Relaxed surfaces of CV3Ta (C2/m)

Miller indices refer to the conventional cell with roughly a = 9.6 Å, b = 3.0 Å, c = 9.3 Å, beta = 108.4°. A slab's termination, or an adsorbate's site, needn't be the most stable one. Unless it was free, the lattice is the bulk crystal's, which may come from another functional.

A (001) slab with CTaV beyond the crystal's formula (4 C, 4 Ta and 10 V atoms), relaxed in r2SCAN:
18
Lattice="3.059 0 0 -1.5295 4.9922 0 0 0 28.5466" pbc="T T F"
V 0 0.863 7.697
C 1.53 2.146 7.692
Ta 0 3.528 8.444
V 1.53 1.575 9.715
V 1.53 4.767 10.346
Ta 0 2.705 11.699
C 1.53 4.155 12.231
V 1.53 0.452 12.664
V 1.53 3.46 14.066
V 0 1.532 14.481
V 0 4.54 15.883
C 0 0.837 16.316
Ta 1.53 2.287 16.847
V 0 0.225 18.201
V 0 3.418 18.832
Ta 1.53 1.464 20.103
V 1.53 4.129 20.849
C 0 2.846 20.855

A (001) slab with Ta2V2 beyond the crystal's formula (6 C, 8 Ta and 20 V atoms), relaxed in r2SCAN:
34
Lattice="3.059 0 0 0 9.9843 0 0 0 28.5466" pbc="T T F"
V 1.53 5.898 7.712
C 0 7.226 7.704
V 0 0.951 7.899
Ta 0 3.728 8.498
Ta 1.53 8.594 8.468
V 1.53 1.662 9.549
V 0 6.592 9.715
V 1.53 4.793 10.354
V 0 9.809 10.356
Ta 0 2.694 11.695
Ta 1.53 7.711 11.69
C 1.53 4.133 12.225
C 0 9.16 12.221
V 1.53 0.454 12.705
V 0 5.434 12.664
V 0 8.456 14.049
V 1.53 3.46 14.068
V 0 1.528 14.498
V 1.53 6.524 14.478
V 1.53 9.53 15.842
V 0 4.551 15.883
C 0 0.824 16.326
C 1.53 5.851 16.321
Ta 1.53 2.273 16.856
Ta 0 7.29 16.851
V 0 0.175 18.19
V 1.53 5.191 18.192
V 0 3.393 18.832
V 1.53 8.322 18.998
Ta 0 6.256 20.049
Ta 1.53 1.39 20.079
V 0 9.034 20.647
C 0 2.758 20.843
V 1.53 4.086 20.835

A (001) slab with Ta2V4 beyond the crystal's formula (2 C, 4 Ta and 10 V atoms), relaxed in r2SCAN:
16
Lattice="3.059 0 0 -1.5295 4.9922 0 0 0 28.5466" pbc="T T F"
V 0 1.001 7.875
Ta 0 3.853 8.505
V 1.53 1.707 9.558
V 1.53 4.867 10.379
Ta 0 2.72 11.703
C 1.53 4.157 12.229
V 1.53 0.467 12.673
V 1.53 3.471 14.061
V 0 1.521 14.486
V 0 4.525 15.874
C 0 0.835 16.318
Ta 1.53 2.273 16.843
V 0 0.125 18.168
V 0 3.285 18.989
Ta 1.53 1.139 20.041
V 1.53 3.991 20.671

A (001) slab (8 C, 8 Ta and 24 V atoms), relaxed in r2SCAN:
40
Lattice="3.059 0 0 0 9.9843 0 0 0 32.2329" pbc="T T F"
V 0 8.846 7.804
V 1.53 7.055 7.923
C 0 0.843 9.459
V 0 4.586 9.527
C 1.53 5.876 9.541
V 1.53 9.487 9.564
Ta 1.53 2.218 10.173
Ta 0 7.299 10.317
V 0 0.292 11.549
V 1.53 5.256 11.525
V 0 3.451 12.144
V 1.53 8.49 12.251
Ta 1.53 1.405 13.528
Ta 0 6.384 13.536
C 0 2.862 14.042
C 1.53 7.827 14.102
V 1.53 4.132 14.518
V 0 9.141 14.5
V 0 2.158 15.884
V 1.53 7.139 15.922
V 1.53 0.227 16.311
V 0 5.207 16.349
V 1.53 3.233 17.715
V 0 8.209 17.733
C 1.53 9.523 18.131
C 0 4.504 18.191
Ta 0 0.982 18.697
Ta 1.53 5.96 18.705
V 1.53 8.86 19.982
V 0 3.914 20.089
V 1.53 2.11 20.708
V 0 7.074 20.684
Ta 0 0.067 21.916
Ta 1.53 5.148 22.06
C 1.53 1.489 22.692
V 0 2.78 22.706
V 1.53 7.863 22.669
C 0 6.523 22.774
V 1.53 0.311 24.31
V 0 8.504 24.429
